Relaxed structures: Sc3O

One point defect at a time was put into Sc3O: Sc vacancy; C interstitial; N interstitial. The perfect cell has 24 atoms. Its lattice was held, and the atoms relaxed.

A neutral Sc vacancy in Sc3O (P6322), 24-atom cell, relaxed in r2SCAN:
23
Lattice="2.8186 -4.882 -5.2008 -5.6372 0 -5.2008 2.8186 4.882 -5.2008" pbc="T T T"
Sc -0.967 -1.775 -10.428
Sc 1.95 0.004 -10.382
Sc -0.946 1.727 -10.395
O -2.763 -1.734 -9.156
O 2.784 -1.624 -9.097
O 0.072 3.119 -9.002
Sc -1.828 -3.183 -7.751
Sc 0.968 -1.67 -7.768
Sc -2.048 -0.011 -7.78
Sc 3.647 0.003 -7.786
Sc -1.795 3.188 -7.842
Sc 1.027 1.709 -7.716
O -2.718 1.761 -6.612
O -0.027 -3.259 -6.487
O 2.892 1.75 -6.47
Sc 1.769 -3.194 -5.26
Sc -1.045 -1.741 -5.191
Sc 2.001 0.001 -5.188
Sc -1.021 1.742 -5.171
Sc 1.768 3.199 -5.171
Sc 1.018 -1.717 -2.694
Sc 1.005 1.699 -2.655
Sc -2.077 0.008 -2.624

A neutral Sc vacancy in Sc3O (P6322), 24-atom cell, relaxed in PBEsol:
23
Lattice="2.7864 -4.8262 -5.1371 -5.5728 0 -5.1371 2.7864 4.8262 -5.1371" pbc="T T T"
Sc -0.946 -1.738 -10.293
Sc 1.918 0 -10.265
Sc -0.933 1.71 -10.268
O -2.74 -1.69 -9.035
O 2.751 -1.616 -8.984
O 0.084 3.097 -8.902
Sc -1.776 3.175 -7.761
Sc -1.816 -3.15 -7.666
Sc 0.957 -1.65 -7.677
Sc -2.006 -0.003 -7.684
Sc 3.61 0.001 -7.693
Sc 0.999 1.664 -7.625
O -2.702 1.733 -6.531
O -0.029 -3.216 -6.41
O 2.845 1.704 -6.39
Sc 1.757 -3.168 -5.184
Sc -1.018 -1.704 -5.128
Sc 1.968 -0.002 -5.121
Sc -1.009 1.709 -5.12
Sc 1.753 3.164 -5.11
Sc 0.994 -1.697 -2.648
Sc -2.032 0.006 -2.593
Sc 0.991 1.67 -2.594

A neutral C interstitial in Sc3O (P6322), 24-atom cell, relaxed in r2SCAN:
{"group": "R32", "cell": {"a": 9.764, "c": 15.602}, "sites": [["C", "3a", 0, 0, 0], ["O", "9d", 0, 0.6671, 0], ["O", "9e", 0, 0.3383, 0.5], ["Sc", "18f", 0.0984, 0.5473, 0.9196], ["Sc", "18f", 0.1013, 0.551, 0.2472], ["Sc", "18f", 0.1058, 0.5526, 0.5862]]}

A neutral C interstitial in Sc3O (P6322), 24-atom cell, relaxed in PBEsol:
{"group": "R32", "cell": {"a": 9.652, "c": 15.411}, "sites": [["C", "3a", 0, 0, 0], ["O", "9d", 0, 0.6666, 0], ["O", "9e", 0, 0.3379, 0.5], ["Sc", "18f", 0.1001, 0.5479, 0.9195], ["Sc", "18f", 0.1011, 0.5511, 0.2476], ["Sc", "18f", 0.1063, 0.5531, 0.5861]]}

A neutral N interstitial in Sc3O (P6322), 24-atom cell, relaxed in r2SCAN:
{"group": "R32", "cell": {"a": 9.764, "c": 15.602}, "sites": [["N", "3a", 0, 0, 0], ["O", "9d", 0, 0.6694, 0], ["O", "9e", 0, 0.3405, 0.5], ["Sc", "18f", 0.0977, 0.5476, 0.9189], ["Sc", "18f", 0.101, 0.5505, 0.2472], ["Sc", "18f", 0.1097, 0.222, 0.9201]]}

A neutral N interstitial in Sc3O (P6322), 24-atom cell, relaxed in PBEsol:
{"group": "R32", "cell": {"a": 9.652, "c": 15.411}, "sites": [["N", "3a", 0, 0, 0], ["O", "9d", 0, 0.6687, 0], ["O", "9e", 0, 0.3404, 0.5], ["Sc", "18f", 0.0996, 0.5483, 0.9191], ["Sc", "18f", 0.1009, 0.5507, 0.2474], ["Sc", "18f", 0.1098, 0.2218, 0.9201]]}
